Relaxed crystal structures

ZrW (Imma), relaxed in r2SCAN:
{"group": "Imma", "cell": {"a": 3.326, "b": 4.787, "c": 9.582}, "sites": [["Zr", "4e", 0, 0.25, 0.1165], ["W", "4e", 0, 0.25, 0.6452]]}

ZrW (R-3m), relaxed in r2SCAN:
{"group": "R-3m", "cell": {"a": 5.358, "c": 46.681}, "sites": [["W", "3a", 0, 0, 0], ["W", "18h", 0.8321, 0.1679, 0.0477], ["W", "9d", 0.5, 0, 0.5], ["Zr", "6c", 0, 0, 0.3447], ["Zr", "6c", 0, 0, 0.4116], ["Zr", "6c", 0, 0, 0.4682], ["Zr", "6c", 0, 0, 0.1074], ["Zr", "6c", 0, 0, 0.2268]]}

ZrW (P321), relaxed in r2SCAN:
{"group": "P321", "cell": {"a": 5.424, "c": 60.116}, "sites": [["W", "1a", 0, 0, 0], ["W", "2d", "2/3", "1/3", 0.073], ["W", "2d", "1/3", "2/3", 0.1459], ["W", "2c", 0, 0, 0.2189], ["W", "2d", "2/3", "1/3", 0.2916], ["W", "6g", 0.8333, 0.1667, 0.0365], ["W", "6g", 0.5, 0, 0.1095], ["W", "6g", 0.1667, 0.8333, 0.1824], ["W", "6g", 0.8334, 0.1667, 0.2554], ["W", "6g", 0.499, -0.0014, 0.3282], ["Zr", "2d", "1/3", "2/3", 0.0091], ["Zr", "2d", "1/3", "2/3", 0.0638], ["Zr", "2c", 0, 0, 0.0821], ["Zr", "2c", 0, 0, 0.1368], ["Zr", "2d", "2/3", "1/3", 0.1551], ["Zr", "2d", "2/3", "1/3", 0.2098], ["Zr", "2d", "1/3", "2/3", 0.228], ["Zr", "2d", "1/3", "2/3", 0.2828], ["Zr", "2c", 0, 0, 0.3011], ["Zr", "2c", 0, 0, 0.3553], ["Zr", "2d", "1/3", "2/3", 0.3695], ["Zr", "2d", "2/3", "1/3", 0.3707], ["Zr", "6g", 0.3136, -0.0092, 0.4112], ["Zr", "2c", 0, 0, 0.4564], ["Zr", "2d", "1/3", "2/3", 0.4564], ["Zr", "2d", "2/3", "1/3", 0.4558], ["Zr", "3f", 0.3349, 0, 0.5]]}

ZrW (R-3m), relaxed in r2SCAN:
{"group": "R-3m", "cell": {"a": 5.395, "c": 13.915}, "sites": [["Zr", "3a", 0, 0, 0], ["W", "9d", 0.5, 0, 0.5], ["Zr", "6c", 0, 0, 0.3776]]}

ZrW (Fd-3m), relaxed in r2SCAN:
{"group": "Fd-3m", "origin": 1, "cell": {"a": 6.654}, "sites": [["W", "8a", 0, 0, 0], ["Zr", "8b", 0.5, 0.5, 0.5]]}

ZrW (P321), relaxed in r2SCAN:
{"group": "P321", "cell": {"a": 5.425, "c": 50.804}, "sites": [["W", "1a", 0, 0, 0], ["W", "2d", "2/3", "1/3", 0.0863], ["W", "2d", "1/3", "2/3", 0.1727], ["W", "2c", 0, 0, 0.2589], ["W", "2d", "2/3", "1/3", 0.3467], ["W", "6g", 0.8333, 0.1667, 0.0432], ["W", "6g", 0.5, 0, 0.1295], ["W", "6g", 0.1665, 0.8333, 0.2158], ["W", "6g", 0.8326, 0.1673, 0.302], ["Zr", "2d", "1/3", "2/3", 0.0108], ["Zr", "2d", "1/3", "2/3", 0.0755], ["Zr", "2c", 0, 0, 0.0971], ["Zr", "2c", 0, 0, 0.1619], ["Zr", "2d", "2/3", "1/3", 0.1834], ["Zr", "2d", "2/3", "1/3", 0.2483], ["Zr", "2d", "1/3", "2/3", 0.2699], ["Zr", "2d", "1/3", "2/3", 0.3338], ["Zr", "2c", 0, 0, 0.3513], ["Zr", "6g", 0.3746, 0.0022, 0.3953], ["Zr", "2c", 0, 0, 0.4457], ["Zr", "2d", "1/3", "2/3", 0.449], ["Zr", "2d", "2/3", "1/3", 0.4492], ["Zr", "3f", 0.3225, 0, 0.5]]}

ZrW (R-3m), relaxed in r2SCAN:
{"group": "R-3m", "cell": {"a": 5.351, "c": 168.802}, "sites": [["W", "9e", 0.5, 0, 0], ["W", "18h", 0.8333, 0.1667, 0.0263], ["W", "18h", 0.1667, 0.8333, 0.0526], ["W", "18h", 0.5, 0.5, 0.0789], ["W", "18h", 0.8345, 0.1655, 0.1052], ["W", "6c", 0, 0, 0.3202], ["W", "6c", 0, 0, 0.0394], ["W", "6c", 0, 0, 0.3991], ["W", "6c", 0, 0, 0.2414], ["Zr", "6c", 0, 0, 0.0099], ["Zr", "6c", 0, 0, 0.3498], ["Zr", "6c", 0, 0, 0.3695], ["Zr", "6c", 0, 0, 0.2906], ["Zr", "6c", 0, 0, 0.2709], ["Zr", "6c", 0, 0, 0.069], ["Zr", "6c", 0, 0, 0.0887], ["Zr", "6c", 0, 0, 0.4286], ["Zr", "6c", 0, 0, 0.4474], ["Zr", "6c", 0, 0, 0.4644], ["Zr", "6c", 0, 0, 0.4819], ["Zr", "3b", 0, 0, 0.5], ["Zr", "6c", 0, 0, 0.1207], ["Zr", "6c", 0, 0, 0.1395], ["Zr", "6c", 0, 0, 0.1576], ["Zr", "6c", 0, 0, 0.2124], ["Zr", "6c", 0, 0, 0.1938], ["Zr", "6c", 0, 0, 0.1757]]}

ZrW (R-3m), relaxed in r2SCAN:
{"group": "R-3m", "cell": {"a": 5.375, "c": 52.094}, "sites": [["W", "9e", 0.5, 0, 0], ["W", "18h", 0.8345, 0.1655, 0.085], ["W", "6c", 0, 0, 0.2912], ["Zr", "6c", 0, 0, 0.0319], ["Zr", "6c", 0, 0, 0.3861], ["Zr", "6c", 0, 0, 0.4466], ["Zr", "3b", 0, 0, 0.5], ["Zr", "6c", 0, 0, 0.1351], ["Zr", "6c", 0, 0, 0.1974]]}

ZrW (P321), relaxed in r2SCAN:
{"group": "P321", "cell": {"a": 5.411, "c": 60.67}, "sites": [["W", "1a", 0, 0, 0], ["W", "2d", "2/3", "1/3", 0.0725], ["W", "2d", "1/3", "2/3", 0.1449], ["W", "2c", 0, 0, 0.2174], ["W", "2d", "2/3", "1/3", 0.2896], ["W", "6g", 0.8333, 0.1667, 0.0362], ["W", "6g", 0.5, 0, 0.1087], ["W", "6g", 0.1666, 0.8333, 0.1811], ["W", "6g", 0.8334, 0.1666, 0.2536], ["W", "6g", 0.4991, -0.0018, 0.3261], ["Zr", "2d", "1/3", "2/3", 0.0091], ["Zr", "2d", "1/3", "2/3", 0.0634], ["Zr", "2c", 0, 0, 0.0815], ["Zr", "2c", 0, 0, 0.1359], ["Zr", "2d", "2/3", "1/3", 0.154], ["Zr", "2d", "2/3", "1/3", 0.2083], ["Zr", "2d", "1/3", "2/3", 0.2264], ["Zr", "2d", "1/3", "2/3", 0.2807], ["Zr", "2c", 0, 0, 0.2987], ["Zr", "2c", 0, 0, 0.3509], ["Zr", "2d", "1/3", "2/3", 0.3675], ["Zr", "2d", "2/3", "1/3", 0.3684], ["Zr", "2c", 0, 0, 0.4036], ["Zr", "2d", "1/3", "2/3", 0.4156], ["Zr", "2d", "2/3", "1/3", 0.4162], ["Zr", "6g", 0.3217, -0.0026, 0.4556], ["Zr", "1b", 0, 0, 0.5], ["Zr", "2d", "1/3", "2/3", 0.5]]}

ZrW (Fd-3m), relaxed in r2SCAN:
{"group": "Fd-3m", "origin": 2, "cell": {"a": 12.439}, "sites": [["Zr", "48f", 0.4293, 0.125, 0.125], ["W", "16c", 0, 0, 0], ["W", "32e", 0.2069, 0.2069, 0.2069]]}
